Relaxed crystal structures

VWMo (Fmm2), relaxed in r2SCAN:
{"group": "Fmm2", "cell": {"a": 3.102, "b": 4.451, "c": 12.974}, "sites": [["V", "4a", 0, 0, 0], ["W", "4a", 0, 0, 0.3356], ["Mo", "4a", 0, 0, 0.6628]]}

VWSi (Pnma), relaxed in r2SCAN:
{"group": "Pnma", "cell": {"a": 6.523, "b": 3.24, "c": 7.761}, "sites": [["W", "4c", 0.0412, 0.25, 0.6548], ["V", "4c", 0.1323, 0.25, 0.0606], ["Si", "4c", 0.7567, 0.25, 0.1439]]}

TaVSi (I4/mmm), relaxed in r2SCAN:
{"group": "I4/mmm", "cell": {"a": 3.548, "c": 13.864}, "sites": [["V", "4c", 0, 0.5, 0], ["Ta", "4e", 0, 0, 0.3202], ["Si", "4e", 0, 0, 0.1298]]}

TaVSi (P4/nmm), relaxed in r2SCAN:
{"group": "P4/nmm", "origin": 2, "cell": {"a": 3.534, "c": 6.97}, "sites": [["V", "2a", 0.75, 0.25, 0], ["Ta", "2c", 0.25, 0.25, 0.6375], ["Si", "2c", 0.25, 0.25, 0.2567]]}
